Relaxed structures from a DFT study of the reaction Hf(NMe2)4 → Hf(NMe2)3* + NMe2* (dissociative adsorption) on bare wurtzite ZnO(10-10)

They can include metastable forms and reference structures, such as a clean host or a free molecule. Learned potentials proposed many of the starting structures, and made any amorphous part.

A slab (C8H24HfN4O64Zn64), relaxed in r2SCAN+rVV10 with the first 64 atoms held:
165
Lattice="12.9027 0 0 0 10.3924 0 0 0 27.5" pbc="T T F"
O 1.611 1.972 6
O 4.837 1.972 6
O 8.062 1.972 6
O 11.288 1.972 6
O 1.611 7.168 6
O 4.837 7.168 6
O 8.062 7.168 6
O 11.288 7.168 6
Zn 1.607 0.163 6.344
Zn 4.833 0.163 6.344
Zn 8.059 0.163 6.344
Zn 11.284 0.163 6.344
Zn 1.607 5.359 6.344
Zn 4.833 5.359 6.344
Zn 8.059 5.359 6.344
Zn 11.284 5.359 6.344
Zn 3.224 2.578 6.815
Zn 6.45 2.578 6.815
Zn 9.675 2.578 6.815
Zn 12.901 2.578 6.815
Zn 3.224 7.774 6.815
Zn 6.45 7.774 6.815
Zn 9.675 7.774 6.815
Zn 12.901 7.774 6.815
O 3.22 4.541 6.964
O 6.446 4.541 6.964
O 9.671 4.541 6.964
O 12.897 4.541 6.964
O 3.22 9.737 6.964
O 6.446 9.737 6.964
O 9.671 9.737 6.964
O 12.897 9.737 6.964
O 0.003 1.941 8.765
O 3.228 1.941 8.765
O 6.454 1.941 8.765
O 9.68 1.941 8.765
O 0.003 7.137 8.765
O 3.228 7.137 8.765
O 6.454 7.137 8.765
O 9.68 7.137 8.765
Zn -0.001 5.179 8.878
Zn 3.225 5.179 8.878
Zn 6.45 5.179 8.878
Zn 9.676 5.179 8.878
Zn -0.001 10.376 8.878
Zn 3.225 10.376 8.878
Zn 6.45 10.376 8.878
Zn 9.676 10.376 8.878
Zn 1.616 2.556 9.675
Zn 4.841 2.556 9.675
Zn 8.067 2.556 9.675
Zn 11.293 2.556 9.675
Zn 1.616 7.752 9.675
Zn 4.841 7.752 9.675
Zn 8.067 7.752 9.675
Zn 11.293 7.752 9.675
O 1.612 4.53 9.758
O 4.838 4.53 9.758
O 8.064 4.53 9.758
O 11.289 4.53 9.758
O 1.612 9.726 9.758
O 4.838 9.726 9.758
O 8.064 9.726 9.758
O 11.289 9.726 9.758
O 11.306 7.132 11.55
O 1.619 1.918 11.565
O 4.867 1.938 11.575
O 8.058 1.93 11.552
O 11.285 1.953 11.555
Zn 1.619 5.17 11.638
Zn 4.839 5.166 11.643
Zn 8.04 5.18 11.623
Zn 11.32 5.166 11.632
O 1.602 7.147 11.566
O 4.853 7.147 11.583
O 8.084 7.148 11.57
Zn 4.827 10.353 11.644
Zn 8.027 10.357 11.603
Zn 11.316 10.383 11.589
Zn 1.587 10.332 11.668
Zn 3.24 2.579 12.439
Zn 9.651 2.652 12.401
O 9.685 9.676 12.411
Zn 0.006 2.554 12.45
Zn 6.484 2.593 12.502
O 0.016 4.514 12.542
O 9.674 4.596 12.512
Zn 9.712 7.701 12.519
Zn 3.216 7.768 12.465
Zn 6.486 7.76 12.492
Zn 12.884 7.8 12.48
O 3.227 4.542 12.554
O 6.45 4.554 12.557
O 3.216 9.733 12.56
O 6.452 9.731 12.56
O 12.847 9.771 12.62
Zn 9.698 0.019 14.14
O 9.73 1.948 14.245
O 12.897 7.212 14.336
O 3.242 1.935 14.359
O 12.863 1.877 14.38
O 6.506 1.95 14.397
Zn 0.042 5.243 14.448
Zn 9.613 5.184 14.449
O 3.218 7.148 14.386
O 6.524 7.146 14.407
O 9.736 7.191 14.427
Zn 6.496 5.138 14.515
Zn 3.226 5.171 14.51
Zn 3.192 10.353 14.508
Zn 6.436 10.386 14.45
Zn 12.765 10.293 14.575
Zn 1.592 2.716 14.939
Zn 11.29 2.842 14.872
Zn 4.87 2.761 14.953
Zn 4.865 7.922 14.956
Zn 1.607 7.917 15.13
O 11.289 4.641 15.215
O 8.149 9.84 15.248
Zn 8.157 2.573 15.335
O 1.601 4.53 15.29
O 8.085 4.477 15.313
O 4.85 4.574 15.319
Zn 8.108 7.779 15.321
O 1.544 9.789 15.302
O 4.845 9.75 15.305
Zn 11.315 7.476 15.525
O 11.009 9.815 15.596
Hf 9.462 9.953 16.897
H 1.197 7.288 16.973
H 6.324 9.081 17.05
N 8.644 1.616 17.071
H 0.362 8.873 17.207
H 6.665 0.884 17.282
H 10.536 2.551 17.331
N 11.969 7.219 17.304
N 8.225 8.146 17.314
H 12.783 5.252 17.477
C 0.33 7.828 17.516
H 6.255 7.395 17.602
H 11.04 5.361 17.678
C 6.813 8.341 17.687
C 7.388 1.492 17.833
C 9.54 2.537 17.793
H 9.158 3.565 17.757
C 11.973 5.884 17.883
H 8.41 6.103 17.866
H 11.967 0.22 18.01
H 6.936 2.478 18.004
H 9.879 7.098 18.081
C 8.794 7.089 18.162
H 0.664 7.766 18.564
H 6.719 8.667 18.732
H 7.554 1.037 18.821
H 9.668 2.234 18.838
N 10.116 10.007 18.831
C 11.504 0.015 18.983
H 12.114 5.942 18.974
H 8.531 7.254 19.213
H 12.099 9.616 19.458
H 11.603 0.927 19.591
H 8.466 9.461 20.002
C 9.514 9.746 20.114
H 10.028 8.93 20.643
H 9.552 0.237 20.771

A slab (C8H24HfN4O64Zn64), relaxed in r2SCAN+rVV10 with the first 64 atoms held:
165
Lattice="12.9027 0 0 0 10.3924 0 0 0 27.5" pbc="T T F"
O 1.611 1.972 6
O 4.837 1.972 6
O 8.062 1.972 6
O 11.288 1.972 6
O 1.611 7.168 6
O 4.837 7.168 6
O 8.062 7.168 6
O 11.288 7.168 6
Zn 1.607 0.163 6.344
Zn 4.833 0.163 6.344
Zn 8.059 0.163 6.344
Zn 11.284 0.163 6.344
Zn 1.607 5.359 6.344
Zn 4.833 5.359 6.344
Zn 8.059 5.359 6.344
Zn 11.284 5.359 6.344
Zn 3.224 2.578 6.815
Zn 6.45 2.578 6.815
Zn 9.676 2.578 6.815
Zn 12.901 2.578 6.815
Zn 3.224 7.774 6.815
Zn 6.45 7.774 6.815
Zn 9.676 7.774 6.815
Zn 12.901 7.774 6.815
O 3.22 4.541 6.964
O 6.446 4.541 6.964
O 9.672 4.541 6.964
O 12.897 4.541 6.964
O 3.22 9.737 6.964
O 6.446 9.737 6.964
O 9.672 9.737 6.964
O 12.897 9.737 6.964
O 0.003 1.941 8.765
O 3.228 1.941 8.765
O 6.454 1.941 8.765
O 9.68 1.941 8.765
O 0.003 7.137 8.765
O 3.228 7.137 8.765
O 6.454 7.137 8.765
O 9.68 7.137 8.765
Zn -0.001 5.179 8.878
Zn 3.225 5.179 8.878
Zn 6.45 5.179 8.878
Zn 9.676 5.179 8.878
Zn -0.001 10.376 8.878
Zn 3.225 10.376 8.878
Zn 6.45 10.376 8.878
Zn 9.676 10.376 8.878
Zn 1.616 2.556 9.675
Zn 4.841 2.556 9.675
Zn 8.067 2.556 9.675
Zn 11.293 2.556 9.675
Zn 1.616 7.752 9.675
Zn 4.841 7.752 9.675
Zn 8.067 7.752 9.675
Zn 11.293 7.752 9.675
O 1.612 4.53 9.758
O 4.838 4.53 9.758
O 8.064 4.53 9.758
O 11.289 4.53 9.758
O 1.612 9.726 9.758
O 4.838 9.726 9.758
O 8.064 9.726 9.758
O 11.289 9.726 9.758
O 1.603 1.929 11.55
O 4.809 1.955 11.588
O 8.111 1.954 11.583
O 11.343 1.953 11.592
Zn 11.258 5.146 11.631
Zn 1.602 5.188 11.595
Zn 4.866 5.184 11.597
Zn 8.056 5.164 11.634
O 4.832 7.148 11.564
O 8.034 7.138 11.568
O 11.281 7.128 11.562
O 1.655 7.16 11.581
Zn 1.612 10.359 11.631
Zn 4.831 10.371 11.636
Zn 8.073 10.367 11.635
Zn 11.282 10.376 11.631
Zn 6.461 2.566 12.415
O 3.24 4.514 12.423
Zn 0.006 7.78 12.413
Zn 9.659 7.78 12.434
Zn 3.16 2.547 12.517
Zn 9.747 2.579 12.511
O 0 4.535 12.465
O 9.651 4.538 12.548
Zn 3.27 7.832 12.509
Zn 6.42 7.8 12.488
O 12.895 9.735 12.526
O 6.453 9.76 12.532
Zn 0.054 2.572 12.568
O 6.435 4.532 12.552
O 9.678 9.741 12.553
O 3.221 9.785 12.575
Zn 3.191 5.191 14.216
O 6.47 1.937 14.341
O 0.024 7.093 14.321
O 9.653 7.118 14.348
Zn 12.885 0.031 14.421
O 9.789 1.962 14.438
Zn 12.848 5.119 14.353
Zn 6.454 5.204 14.429
O 3.26 7.125 14.402
O 6.409 7.156 14.372
Zn 3.211 0.033 14.522
O 0.216 1.989 14.459
O 3.091 2.05 14.461
Zn 9.656 5.136 14.497
Zn 6.422 10.327 14.477
Zn 9.68 10.381 14.5
Zn 8.118 2.721 14.944
Zn 11.299 7.912 14.904
Zn 1.624 7.958 14.915
Zn 8.045 7.959 14.95
Zn 4.832 2.643 14.954
O 1.633 4.43 15.038
O 11.289 4.551 15.232
O 4.768 4.539 15.275
O 8.01 4.535 15.316
O 4.81 9.738 15.286
O 11.308 9.722 15.254
O 1.573 9.758 15.266
O 8.057 9.774 15.313
Zn 11.386 2.639 15.391
Zn 4.849 7.848 15.44
Hf 1.563 2.698 15.956
H 1.18 6.037 16.658
H 4.92 1.33 16.782
H 6.801 5.85 16.845
Zn 3.93 5.249 16.884
H 12.626 0.273 17.046
N 12.46 2.393 17.082
N 4.964 6.873 17.238
N 2.865 1.638 17.253
H 4.479 3.018 17.268
C 4.257 1.953 17.431
H 3.367 9.993 17.371
C 6.372 6.566 17.549
H 6.98 7.485 17.532
H 11.889 4.363 17.558
N 2.277 4.517 17.646
H 1.667 10.33 17.633
C 12.314 1.074 17.716
C 1.424 5.725 17.677
C 2.666 0.314 17.819
H 11.264 0.879 17.972
C 11.962 3.389 18.037
H 3.413 8.014 18.117
H 0.484 5.53 18.199
H 1.901 6.562 18.206
C 4.447 7.732 18.313
H 10.954 3.115 18.379
H 5.033 8.656 18.387
H 4.615 1.739 18.453
H 12.901 1.02 18.643
H 6.469 6.143 18.558
H 2.847 0.325 18.909
H 12.594 3.451 18.931
H 3.111 3.245 19.121
C 2.5 4.14 19.053
H 4.491 7.226 19.287
H 1.547 3.923 19.548
H 2.977 4.948 19.629
